Relaxed structures: Fddd RuAl2(001) on Fm-3m HgF2(111)

3 cells of RuAl2(001) on 4 of HgF2(111), with [310] along [10-1]; the film is strained by −1.6% and −3.7% in the plane and +1.4% along its normal. The learned potential PET-MAD placed the film on the substrate, for up to three pairs of terminations. DFT then relaxed up to 6 Å on each side of the interface, with the rest of the substrate held and the rest of the film rigid, and the same atoms of each slab alone.

The interface (66 Al, 56 F, 28 Hg and 33 Ru atoms), relaxed in r2SCAN+rVV10:
183
Lattice="7.8347 0 0 -3.9174 6.7851 0 0 0 60.48" pbc="T T F"
F -0.002 2.269 7.7
F 3.915 2.269 7.7
F -1.961 5.662 7.7
F 1.956 5.662 7.7
Hg -0.002 0.006 8.458
Hg 3.915 0.006 8.458
Hg -1.961 3.399 8.458
Hg 1.956 3.399 8.458
F 1.956 1.136 9.258
F 5.873 1.136 9.258
F -0.003 4.528 9.258
F 3.915 4.528 9.258
F 3.914 0 10.897
F 7.831 0 10.897
F 1.955 3.393 10.897
F 5.872 3.393 10.897
Hg 1.958 1.13 11.667
Hg 5.876 1.13 11.667
Hg 0 4.522 11.667
Hg 3.917 4.522 11.667
F 0 2.262 12.471
F 3.917 2.262 12.471
F -1.959 5.654 12.471
F 1.959 5.654 12.471
F 1.959 1.131 14.07
F 5.876 1.131 14.07
F 0 4.523 14.07
F 3.917 4.523 14.07
Hg 0 2.262 14.87
Hg 3.917 2.262 14.87
Hg -1.959 5.654 14.87
Hg 1.959 5.654 14.87
F 0 0 15.669
F 3.917 0 15.669
F -1.959 3.393 15.669
F 1.959 3.393 15.669
F 0 2.262 17.269
F 3.917 2.262 17.269
F -1.959 5.654 17.269
F 1.959 5.654 17.269
Hg 0 0 18.068
Hg 3.917 0 18.068
Hg -1.959 3.393 18.068
Hg 1.959 3.393 18.068
F 1.959 1.131 18.868
F 5.876 1.131 18.868
F 0 4.523 18.868
F 3.917 4.523 18.868
F 0 0 20.467
F 3.917 0 20.467
F -1.959 3.393 20.467
F 1.959 3.393 20.467
Hg 1.959 1.131 21.267
Hg 5.876 1.131 21.267
Hg 0 4.523 21.267
Hg 3.917 4.523 21.267
F 0 2.262 22.066
F 3.917 2.262 22.066
F -1.959 5.654 22.066
F 1.959 5.654 22.066
F 2.107 1.239 23.747
F 5.824 1.217 23.659
F 3.723 4.353 23.709
F 0.044 4.521 23.701
Hg -0.133 2.331 24.357
Hg 4.008 2.265 24.499
Hg 1.955 5.641 24.455
Hg -1.796 5.756 24.464
F -3.843 6.755 24.559
F 0.2 6.644 25.524
F -2.024 3.769 25.588
F 0.959 2.545 26.244
F 2.7 5.06 26.601
F 6.099 1.367 26.658
F 3.628 2.321 26.693
Hg 0.049 0.342 26.887
F -2.004 6.237 26.97
Hg 4.263 0.395 27.908
Hg 5.395 3.84 27.894
F -0.013 4.638 27.868
Hg 2.126 3.354 28.082
F 6.819 1.353 29.169
F 3.484 5.76 29.177
F 1.378 0.652 29.271
Al -0.009 4.821 29.615
Al -0.054 0.311 30.368
Al 3.931 2.612 30.39
Al 2.705 0.165 30.506
Ru 5.12 0.333 30.532
Al -1.187 2.663 30.499
Al 2.485 4.811 30.486
Ru 1.393 2.648 30.575
Ru -2.466 4.705 30.555
Al 0.662 3.824 32.573
Ru -0.586 1.461 32.654
Al 2.014 1.518 32.715
Al 4.573 1.476 32.68
Al -1.907 3.747 32.747
Ru 3.317 3.757 32.731
Al -3.206 5.979 32.66
Al 2.021 6.04 32.711
Ru -0.61 6.004 32.78
Al 0.682 1.472 34.928
Ru 3.312 1.498 34.947
Al 5.929 1.513 34.913
Ru -0.608 3.74 34.936
Al 4.59 3.735 34.942
Al 1.99 3.768 34.893
Al -1.913 6.036 34.922
Al 0.69 6 34.938
Ru 3.312 6.024 34.933
Al 6.566 0.349 37.158
Ru 1.351 0.365 37.156
Al 3.975 0.381 37.154
Al 0.058 2.643 37.154
Al 2.649 2.61 37.158
Ru 5.269 2.627 37.156
Al -1.268 4.872 37.158
Ru 1.351 4.889 37.156
Al 3.975 4.904 37.154
Al 2.649 0.349 39.378
Al 0.057 0.381 39.381
Ru 5.269 0.364 39.38
Al -1.268 2.611 39.378
Ru 1.351 2.626 39.38
Al 3.974 2.643 39.381
Ru -2.566 4.888 39.38
Al 0.057 4.905 39.381
Al 2.649 4.872 39.378
Ru -0.607 1.496 41.603
Al 2.016 1.512 41.601
Al 4.608 1.48 41.605
Al 0.69 3.741 41.605
Al -1.901 3.774 41.601
Ru 3.31 3.758 41.603
Al -3.227 6.003 41.605
Ru -0.607 6.02 41.603
Al 2.016 6.035 41.601
Al 0.691 1.48 43.825
Ru 3.31 1.495 43.827
Al 5.933 1.512 43.828
Al 4.608 3.742 43.825
Ru -0.607 3.757 43.827
Al 2.016 3.774 43.828
Al -1.902 6.035 43.828
Al 0.691 6.003 43.825
Ru 3.31 6.018 43.827
Al 3.975 0.381 46.048
Al 0.058 2.643 46.048
Al 3.975 4.904 46.048
Al 6.566 0.349 46.052
Ru 1.351 0.365 46.05
Al 2.649 2.61 46.052
Ru 5.269 2.627 46.05
Al -1.268 4.872 46.052
Ru 1.351 4.889 46.05
Ru 5.268 0.363 48.236
Ru 1.351 2.624 48.236
Ru -2.567 4.886 48.236
Al 0.058 0.376 48.272
Al 2.648 0.353 48.269
Al -1.269 2.614 48.269
Al 3.975 2.638 48.272
Al 0.058 4.9 48.272
Al 2.648 4.876 48.269
Ru -0.611 1.491 50.422
Ru 3.306 3.752 50.422
Ru -0.611 6.014 50.422
Al 1.998 1.508 50.501
Al 4.616 1.475 50.502
Al 0.698 3.737 50.502
Al -1.919 3.769 50.501
Al -3.219 5.999 50.502
Al 1.998 6.031 50.501
Ru 3.308 1.491 52.593
Ru -0.609 3.753 52.593
Ru 3.308 6.014 52.593
Al 0.667 1.49 52.821
Al 5.945 1.49 52.821
Al 2.028 3.752 52.821
Al 4.585 3.752 52.821
Al -1.889 6.014 52.821
Al 0.667 6.014 52.821

The strained slab of Fddd RuAl2(001) alone (66 Al and 33 Ru atoms), relaxed in r2SCAN+rVV10:
99
Lattice="7.8347 0 0 -3.9174 6.7851 0 0 0 35.84" pbc="T T F"
Al 0.033 0.407 6.69
Al 2.679 0.362 6.689
Al -1.239 2.623 6.689
Al 3.951 2.668 6.69
Al 0.033 4.93 6.69
Al 2.679 4.885 6.689
Ru 5.274 0.385 6.872
Ru 1.357 2.646 6.872
Ru -2.561 4.908 6.872
Ru -0.601 1.516 9.044
Al 2.029 1.522 8.994
Al 4.605 1.51 8.995
Al -1.889 3.784 8.994
Al 0.687 3.771 8.995
Ru 3.316 3.778 9.044
Al -3.23 6.033 8.995
Ru -0.601 6.039 9.044
Al 2.029 6.046 8.994
Al 0.696 1.498 11.237
Al 5.937 1.534 11.239
Al 2.02 3.796 11.239
Al 4.613 3.759 11.237
Al 0.696 6.021 11.237
Al -1.898 6.058 11.239
Ru 3.316 1.516 11.259
Ru -0.601 3.778 11.259
Ru 3.316 6.04 11.259
Ru 1.357 0.386 13.473
Al 3.981 0.402 13.471
Al 6.572 0.369 13.475
Al 2.655 2.631 13.475
Ru 5.275 2.648 13.473
Al 0.064 2.664 13.471
Al -1.262 4.893 13.475
Ru 1.357 4.91 13.473
Al 3.981 4.925 13.471
Al 0.063 0.402 15.698
Al 2.655 0.37 15.694
Ru 5.275 0.385 15.697
Al -1.262 2.631 15.694
Ru 1.357 2.647 15.697
Al 3.98 2.664 15.698
Ru -2.56 4.908 15.697
Al 0.063 4.925 15.698
Al 2.655 4.893 15.694
Ru -0.601 1.517 17.92
Al 2.022 1.533 17.918
Al 4.614 1.5 17.922
Al -1.895 3.795 17.918
Al 0.696 3.762 17.922
Ru 3.316 3.779 17.92
Al -3.221 6.024 17.922
Ru -0.601 6.04 17.92
Al 2.022 6.056 17.918
Al 0.697 1.501 20.142
Ru 3.316 1.516 20.144
Al 5.939 1.533 20.145
Ru -0.601 3.778 20.144
Al 2.022 3.795 20.145
Al 4.614 3.762 20.142
Al 0.697 6.024 20.142
Ru 3.316 6.039 20.144
Al -1.896 6.056 20.145
Ru 1.357 0.386 22.367
Al 3.981 0.402 22.365
Al 6.572 0.369 22.369
Al 2.655 2.631 22.369
Ru 5.275 2.648 22.367
Al 0.064 2.664 22.365
Al -1.262 4.893 22.369
Ru 1.357 4.91 22.367
Al 3.981 4.925 22.365
Al 0.064 0.397 24.589
Al 2.654 0.373 24.586
Ru 5.274 0.384 24.552
Al -1.263 2.635 24.586
Ru 1.357 2.645 24.552
Al 3.981 2.659 24.589
Ru -2.561 4.907 24.552
Al 0.064 4.92 24.589
Al 2.654 4.897 24.586
Ru -0.605 1.512 26.739
Ru 3.312 3.773 26.739
Ru -0.605 6.035 26.739
Al 2.004 1.528 26.818
Al 4.622 1.496 26.819
Al -1.913 3.79 26.818
Al 0.704 3.758 26.819
Al -3.213 6.019 26.819
Al 2.004 6.052 26.818
Ru 3.314 1.512 28.909
Ru -0.603 3.774 28.909
Ru 3.314 6.035 28.909
Al 0.673 1.511 29.138
Al 5.951 1.511 29.138
Al 2.034 3.773 29.138
Al 4.591 3.773 29.138
Al -1.883 6.034 29.138
Al 0.673 6.035 29.138
